Relaxed surfaces of Ge3Sn3IrCo3Te6 (R-3)

Miller indices refer to the conventional cell with roughly a = 12.8 Å, c = 15.6 Å. A slab's termination, or an adsorbate's site, needn't be the most stable one. Unless it was free, the lattice is the bulk crystal's, which may come from another functional.

A (10-11) slab (12 Co, 12 Ge, 4 Ir, 12 Sn and 24 Te atoms), relaxed in r2SCAN with the first 32 atoms held:
64
Lattice="9.0115 0 0 0.0141 9.0115 0 0 0 30.9838" pbc="T T F"
Te 4.535 1.451 11.573
Te 7.644 0.056 11.698
Ge 4.455 7.339 11.721
Sn 1.557 0.017 11.846
Ir 6.707 6.697 12.441
Co 2.335 2.337 12.472
Co 6.728 2.333 12.474
Co 2.343 6.73 12.468
Ge 5.984 4.446 13.085
Sn 0.037 2.96 13.247
Te 3.24 4.528 13.352
Te 0.068 5.955 13.389
Te 3.112 1.419 14.748
Sn 6.108 1.561 14.773
Sn 2.975 7.507 14.787
Te 5.97 7.648 14.812
Te 9.015 3.112 16.171
Te 5.842 4.54 16.208
Sn 0.033 6.108 16.313
Ge 3.098 4.622 16.476
Co 6.739 2.338 17.092
Ir 2.375 2.371 17.119
Co 2.354 6.735 17.086
Co 6.748 6.731 17.088
Sn 7.511 0.04 17.715
Ge 4.627 1.728 17.84
Te 1.424 0.001 17.862
Te 4.547 7.617 17.987
Ge 7.361 5.987 19.2
Te 7.624 3.242 19.282
Te 1.472 5.84 19.29
Ge 1.736 3.095 19.372
Te 8.993 3.071 7.057
Te 5.743 4.556 7.389
Sn 9.012 5.996 7.465
Ge 3.093 4.624 7.838
Ir 2.29 2.412 8.226
Co 6.762 2.4 8.16
Co 2.289 6.694 8.224
Co 6.721 6.667 8.199
Sn 7.469 0.028 8.632
Ge 4.582 1.676 8.791
Te 1.385 9.001 8.783
Te 4.522 7.69 8.853
Ge 7.338 5.952 10.214
Te 7.633 3.198 10.287
Te 1.453 5.809 10.335
Ge 1.637 3.065 10.402
Te 4.495 1.425 20.578
Te 7.66 0.055 20.732
Ge 4.449 7.34 20.793
Sn 1.573 0.002 20.933
Co 2.327 2.341 21.492
Co 6.709 2.343 21.477
Co 2.345 6.729 21.466
Ir 6.717 6.695 21.466
Ge 5.918 4.462 21.762
Sn 0.04 3.11 22.09
Te 3.338 4.547 22.261
Te 0.08 5.951 22.614
Sn 5.633 1.258 23.443
Te 2.827 1.484 23.905
Sn 2.88 7.446 23.883
Te 5.916 7.498 23.927

A (10-11) slab (12 Co, 12 Ge, 4 Ir, 12 Sn and 24 Te atoms), relaxed in r2SCAN:
64
Lattice="9.0115 0 0 0.0141 9.0115 0 0 0 32.357" pbc="T T F"
Sn 6.7 1.484 7.111
Te 7.259 7.607 7.068
Te 0.005 3.066 8.321
Te 5.698 4.528 8.672
Sn 9.006 6.029 8.767
Ge 3.121 4.595 9.269
Co 6.704 2.329 9.494
Co 6.716 6.683 9.531
Ir 2.277 2.39 9.598
Co 2.289 6.68 9.599
Sn 7.453 0.014 10.035
Te 1.362 8.982 10.101
Ge 4.577 1.689 10.152
Te 4.515 7.651 10.258
Ge 7.268 5.956 11.585
Te 7.629 3.207 11.665
Te 1.431 5.828 11.738
Ge 1.634 3.064 11.792
Te 4.558 1.456 12.94
Te 7.66 0.054 13.107
Ge 4.466 7.381 13.068
Sn 1.543 0.012 13.235
Ir 6.706 6.694 13.84
Co 2.344 2.32 13.866
Co 6.744 2.335 13.883
Co 2.359 6.732 13.856
Ge 5.988 4.442 14.47
Sn 0.042 2.947 14.657
Te 3.252 4.522 14.746
Te 0.066 5.951 14.786
Te 3.116 1.419 16.143
Sn 6.101 1.565 16.176
Sn 2.981 7.503 16.181
Te 5.967 7.648 16.214
Te 0.004 3.117 17.57
Te 5.831 4.546 17.611
Sn 0.028 6.12 17.7
Ge 3.094 4.626 17.887
Co 6.723 2.336 18.501
Ir 2.376 2.374 18.517
Co 2.338 6.733 18.474
Co 6.738 6.748 18.491
Sn 7.525 0.045 19.122
Te 1.408 0.003 19.25
Ge 4.616 1.687 19.289
Te 4.524 7.612 19.417
Te 7.651 3.24 20.619
Ge 7.448 6.004 20.565
Te 1.453 5.861 20.692
Ge 1.814 3.112 20.772
Te 4.567 1.417 22.099
Ge 4.505 7.379 22.205
Sn 1.615 0.043 22.322
Te 7.721 0.085 22.255
Co 2.366 2.385 22.826
Co 6.793 2.388 22.758
Ir 6.805 6.677 22.759
Co 2.378 6.739 22.863
Ge 5.962 4.473 23.088
Sn 0.076 3.039 23.59
Te 3.384 4.54 23.685
Te 0.066 6.002 24.036
Sn 2.382 7.584 25.246
Te 1.823 1.461 25.288

A (01-12) slab (12 Co, 12 Ge, 4 Ir, 12 Sn and 24 Te atoms), relaxed in r2SCAN with the first 28 atoms held:
64
Lattice="9.0115 0 0 0 12.7342 0 0 0 28.204" pbc="T T F"
Co 2.335 3.264 11.458
Co 6.728 3.26 11.457
Co 2.34 9.474 11.454
Co 6.733 9.47 11.453
Te 3.112 1.006 12.417
Sn 0.037 3.157 12.447
Te 1.458 7.282 12.377
Ge 7.346 7.449 12.418
Sn 6.108 1.088 12.535
Te 4.533 9.46 12.714
Ge 5.984 4.321 13.384
Sn 7.511 10.666 13.537
Te 3.24 4.19 13.631
Te 1.424 10.534 13.614
Ir 6.707 6.367 14.522
Ge 4.455 7.331 14.468
Te 0.003 1.195 14.621
Co 2.343 6.371 14.564
Te 0.068 5.172 14.667
Co 6.739 12.73 14.724
Ir 2.375 0 14.766
Ge 4.627 11.77 14.82
Te 5.842 2.177 15.657
Te 7.658 8.567 15.674
Sn 1.571 8.436 15.751
Ge 3.098 2.046 15.904
Te 4.549 9.642 16.574
Sn 2.975 5.279 16.753
Te 1.562 4.117 7.23
Sn 7.627 4.318 7.382
Te 0.017 7.628 8.171
Ir 2.316 6.32 8.541
Co 6.81 6.377 8.54
Ge 4.634 5.642 8.744
Te 7.587 2.058 9.268
Te 5.74 8.491 9.322
Sn 1.504 2.088 9.39
Ge 3.136 8.215 9.748
Te 4.55 3.434 10.189
Sn 3.031 11.696 10.339
Te 6.032 11.728 10.385
Ge 1.591 5.227 10.514
Te 7.687 5.393 10.544
Sn 0.009 9.39 10.501
Sn 0.015 3.268 16.857
Te 5.967 5.41 16.932
Ge 1.773 11.698 16.912
Te 7.638 11.865 16.904
Co 2.38 3.055 17.754
Co 6.671 3.09 17.754
Co 6.718 9.597 17.808
Co 2.337 9.654 17.845
Ge 7.466 1.161 18.74
Sn 0.026 9.704 18.78
Te 1.37 1.084 18.865
Te 2.832 7.306 18.888
Te 4.497 2.964 19.07
Sn 5.917 7.481 19.085
Ge 5.888 10.846 19.434
Te 3.309 10.485 20.042
Ge 4.449 0.671 20.483
Ir 6.728 12.645 20.626
Co 2.325 12.578 20.709
Te 0.04 11.48 21.171

A (31-42) slab (24 Co, 24 Ge, 8 Ir, 24 Sn and 48 Te atoms), relaxed in r2SCAN:
128
Lattice="9.0115 0 0 0.0565 28.5102 0 0 0 27.5958" pbc="T T F"
Ge 4.47 28.351 7.6
Co 2.435 28.327 8.351
Ir 6.644 28.25 8.356
Sn 6.074 4.439 8.784
Te 3.071 4.205 8.901
Te 1.579 18.52 8.937
Ge 7.6 18.561 8.868
Te 4.542 23.08 8.982
Te 0.118 27.98 9.072
Sn 9.006 8.905 9.263
Te 5.72 7.523 9.368
Sn 7.664 12.09 9.412
Te 1.542 12.272 9.401
Te 7.754 21.934 9.392
Te 8.977 6.039 9.639
Co 2.286 9.836 9.721
Co 6.718 9.779 9.711
Co 6.704 24.19 9.657
Ge 5.981 26.39 9.665
Te 7.693 15.857 9.776
Co 2.462 24.22 9.767
Te 3.234 26.553 9.813
Sn 1.514 21.99 9.946
Sn 0.069 25.037 9.946
Sn 3.035 1.54 10.047
Te 6.026 1.599 10.004
Ge 3.09 7.74 9.955
Te 4.525 10.766 10.169
Ge 4.507 20.472 10.191
Ge 1.326 16.222 10.267
Ir 6.774 19.843 10.814
Co 6.709 5.751 10.939
Co 2.399 19.916 10.903
Ir 2.331 5.752 11
Te 4.521 14.502 11.511
Ge 4.603 5.314 11.811
Ge 7.356 9.871 11.848
Ge 6.008 17.803 11.809
Sn 0.039 0.53 11.891
Te 1.419 9.749 12.005
Te 0.098 19.431 12.005
Sn 6.158 24.203 12.047
Te 7.654 13.279 12.133
Te 3.208 24.081 12.104
Sn 7.499 3.792 12.25
Sn 1.579 13.293 12.227
Co 2.33 15.727 12.215
Co 6.751 15.685 12.157
Te 3.363 18.024 12.297
Co 6.745 1.386 12.447
Te 5.876 27.545 12.393
Co 2.342 1.393 12.473
Te 1.398 3.767 12.477
Ge 3.12 27.713 12.611
Te 7.599 7.291 12.737
Ge 4.447 11.767 12.723
Te 9.061 26.118 12.703
Ge 1.641 7.132 12.916
Sn 9.013 16.546 12.878
Te 6.032 21.442 12.924
Sn 3.069 21.285 13.02
Te 4.538 2.522 13.057
Ir 6.703 11.324 13.671
Co 2.319 11.368 13.674
Co 6.792 25.727 13.921
Ir 2.407 25.772 13.924
Te 4.516 6.063 14.539
Sn 6.042 15.81 14.576
Ge 7.412 1.454 14.679
Te 3.079 15.653 14.671
Sn 0.098 20.549 14.718
Te 1.455 1.294 14.858
Te 0.049 10.977 14.892
Ge 4.663 25.328 14.872
Ge 5.99 9.383 14.985
Te 7.656 4.818 15.119
Co 2.308 7.199 15.149
Co 6.712 7.192 15.122
Te 3.234 9.55 15.203
Sn 1.555 4.793 15.346
Te 5.747 19.071 15.298
Co 2.359 21.411 15.438
Co 6.781 21.369 15.38
Sn 7.531 23.802 15.369
Sn 2.952 12.892 15.548
Te 5.902 13.014 15.492
Te 1.456 23.817 15.463
Te 9.012 17.664 15.591
Te 7.691 27.346 15.591
Sn 9.015 8.055 15.705
Ge 1.754 27.225 15.748
Ge 4.451 3.271 15.784
Ge 3.103 19.292 15.786
Te 4.59 22.593 16.084
Ir 6.723 2.833 16.595
Co 2.345 2.834 16.657
Co 6.711 17.18 16.693
Ir 2.336 17.252 16.781
Ge 7.784 20.873 17.329
Ge 4.603 16.623 17.405
Te 4.585 26.33 17.427
Sn 6.019 7.046 17.549
Ge 5.964 0.846 17.641
Te 3.028 6.986 17.591
Sn 0.03 12.058 17.65
Sn 7.596 15.105 17.65
Te 5.877 10.542 17.782
Co 6.648 12.876 17.829
Te 1.417 21.238 17.82
Ge 3.129 10.705 17.931
Co 2.406 12.906 17.939
Co 2.392 27.316 17.885
Co 6.825 27.259 17.875
Te 0.077 2.547 17.957
Te 3.334 1.062 18.228
Te 1.357 15.161 18.204
Te 7.568 24.824 18.195
Sn 1.446 25.005 18.183
Sn 0.105 28.191 18.333
Te 8.992 9.115 18.524
Te 4.568 14.015 18.614
Te 5.983 4.38 18.695
Ge 1.51 18.534 18.728
Te 7.532 18.576 18.659
Sn 2.98 4.146 18.811
Ir 2.466 8.845 19.239
Co 6.675 8.768 19.245
Ge 4.641 8.745 19.996

A (11-20) slab (12 Co, 12 Ge, 4 Ir, 12 Sn and 24 Te atoms), relaxed in r2SCAN with the first 31 atoms held:
64
Lattice="9.0115 0 0 0.0282 12.7541 0 0 0 28.1962" pbc="T T F"
Ge 4.599 3.365 11.334
Te 5.956 11.792 11.376
Ge 1.707 5.414 11.453
Sn 2.96 11.674 11.459
Te 0.053 9.589 11.565
Sn 7.483 2.082 12.439
Ge 5.97 8.305 12.417
Te 3.226 8.552 12.548
Te 1.396 2.158 12.571
Te 4.521 5.118 13.463
Co 2.32 6.38 13.473
Co 6.714 6.378 13.477
Sn 9.031 11.762 13.527
Te 4.505 1.259 13.645
Sn 0.023 7.369 13.581
Co 2.34 12.753 13.631
Co 6.733 12.751 13.635
Te 7.63 4.219 14.537
Te 5.828 10.579 14.56
Sn 1.543 4.295 14.669
Ge 3.084 10.826 14.691
Te 9 9.543 15.543
Sn 6.093 7.457 15.649
Ge 7.318 0.963 15.655
Te 3.098 7.339 15.732
Te 1.43 0.922 15.822
Ge 4.427 3.012 15.774
Co 2.315 3.109 16.733
Ir 6.679 3.067 16.738
Co 6.725 9.645 16.742
Ir 2.361 9.688 16.738
Sn 0.015 5.414 7.449
Te 4.521 7.51 7.355
Co 2.378 6.305 7.458
Co 6.671 6.316 7.491
Te 5.774 4.186 8.181
Ge 3.124 4.561 8.539
Te 8.983 3.018 9.041
Sn 5.96 1.081 9.211
Te 3.013 0.934 9.273
Te 1.413 7.408 9.395
Ge 7.355 7.359 9.358
Ge 4.427 9.191 9.572
Ir 2.341 3.311 10.392
Co 6.701 3.264 10.358
Co 2.365 9.434 10.467
Ir 6.658 9.408 10.462
Te 7.61 5.441 11.28
Ge 4.619 10.002 17.533
Te 7.663 11.779 17.614
Ge 1.667 11.78 17.738
Sn 3.034 5.29 17.839
Te 5.978 5.433 17.861
Te 0.05 3.433 18.051
Ge 5.933 1.698 18.542
Te 3.296 2.105 18.905
Sn 7.391 8.546 18.95
Te 1.422 8.496 19.011
Sn 0.013 1.06 19.683
Co 2.314 12.746 19.657
Co 6.789 12.703 19.704
Te 4.519 11.519 19.753
Sn 1.166 10.816 20.669
Te 7.406 10.783 21.231

A (10-11) slab (24 Co, 24 Ge, 8 Ir, 24 Sn and 48 Te atoms), relaxed in r2SCAN:
128
Lattice="9.0115 0 0 -0.0282 18.023 0 0 0 32.4073" pbc="T T F"
Sn 1.58 2.826 7.102
Te 7.541 2.782 7.08
Te 1.53 5.865 7.056
Sn 7.778 5.57 7.576
Te 3.083 9.063 8.426
Te 3.044 18.005 8.396
Te 4.488 3.291 8.744
Te 4.549 12.283 8.789
Sn 5.947 9.016 8.935
Sn 5.939 18 8.876
Ge 4.568 5.872 9.242
Ge 4.609 14.935 9.252
Co 2.305 2.276 9.505
Co 6.692 2.285 9.496
Ir 2.329 6.675 9.513
Co 6.692 6.656 9.53
Co 2.407 11.26 9.571
Co 6.657 11.307 9.607
Ir 2.399 15.733 9.638
Co 6.671 15.727 9.636
Sn 0.019 1.511 10.031
Sn 0.028 10.569 10
Ge 1.678 4.391 10.171
Ge 1.69 13.435 10.186
Te 7.675 13.506 10.243
Te 8.98 16.635 10.157
Te 8.968 7.632 10.257
Te 7.629 4.445 10.431
Ge 5.937 1.701 11.609
Ge 5.938 10.751 11.637
Te 3.195 1.395 11.689
Te 5.785 7.503 11.738
Te 3.199 10.373 11.702
Ge 3.001 7.334 11.775
Ge 3.055 16.414 11.82
Te 5.794 16.595 11.75
Te 1.445 13.488 12.949
Te 1.448 4.472 12.988
Te 0.049 1.369 13.09
Te 0.042 10.392 13.062
Ge 7.379 13.585 13.09
Ge 7.392 4.57 13.222
Sn -0.003 16.48 13.229
Sn 0.005 7.476 13.266
Co 2.326 2.281 13.909
Ir 6.692 2.316 13.867
Co 2.315 6.678 13.901
Co 6.731 6.676 13.913
Co 2.318 11.29 13.881
Ir 6.69 11.339 13.858
Co 2.306 15.695 13.893
Co 6.719 15.691 13.879
Ge 4.435 3.033 14.501
Ge 4.43 12.053 14.502
Sn 2.932 8.976 14.679
Sn 2.917 17.993 14.683
Te 4.515 5.778 14.785
Te 5.949 8.963 14.812
Te 4.508 14.789 14.764
Te 5.926 17.968 14.814
Sn 1.551 2.902 16.206
Te 7.638 3.048 16.25
Te 1.403 5.892 16.18
Sn 7.499 6.048 16.238
Sn 1.54 11.918 16.169
Te 7.637 12.075 16.227
Te 1.401 14.919 16.158
Sn 7.489 15.064 16.201
Te 3.114 -0.001 17.593
Te 4.531 3.177 17.643
Te 3.091 9.004 17.596
Te 4.525 12.188 17.622
Sn 6.107 8.991 17.729
Sn 6.094 17.996 17.724
Ge 4.609 5.914 17.905
Ge 4.605 14.934 17.906
Co 2.321 2.275 18.528
Co 6.734 2.272 18.514
Ir 2.35 6.627 18.549
Co 6.722 6.677 18.527
Co 2.309 11.291 18.494
Co 6.725 11.289 18.507
Ir 2.348 15.651 18.54
Co 6.714 15.686 18.499
Sn 0.024 10.49 19.142
Sn 0.031 1.487 19.178
Ge 1.647 13.396 19.186
Ge 1.661 4.382 19.317
Te 8.998 7.574 19.346
Te -0.021 16.597 19.317
Te 7.592 13.494 19.419
Te 7.595 4.478 19.459
Ge 5.985 1.552 20.588
Ge 6.038 10.633 20.632
Te 3.246 1.372 20.657
Te 5.841 7.593 20.705
Te 3.255 10.464 20.669
Te 5.844 16.571 20.718
Ge 3.101 7.216 20.77
Ge 3.103 16.266 20.798
Te 1.411 13.522 21.976
Te 1.365 4.46 22.164
Ge 7.35 4.531 22.221
Te 0.071 10.335 22.15
Ge 7.362 13.576 22.237
Te 0.06 1.332 22.25
Sn 0.001 7.398 22.407
Sn 0.009 16.455 22.376
Co 2.369 2.24 22.772
Ir 6.641 2.233 22.77
Co 2.382 6.66 22.8
Co 6.633 6.707 22.837
Co 2.348 11.31 22.878
Ir 6.71 11.292 22.894
Co 2.347 15.682 22.911
Co 6.735 15.691 22.902
Ge 4.431 3.032 23.155
Ge 4.471 12.094 23.166
Sn 3.093 8.95 23.472
Sn 3.073 17.99 23.531
Te 4.491 5.684 23.619
Te 4.551 14.676 23.663
Te 5.956 8.904 23.982
Te 5.967 17.985 24.011
Sn 1.262 12.396 24.831
Sn 7.46 15.14 25.305
Te 1.499 15.185 25.327
Te 7.51 12.101 25.351
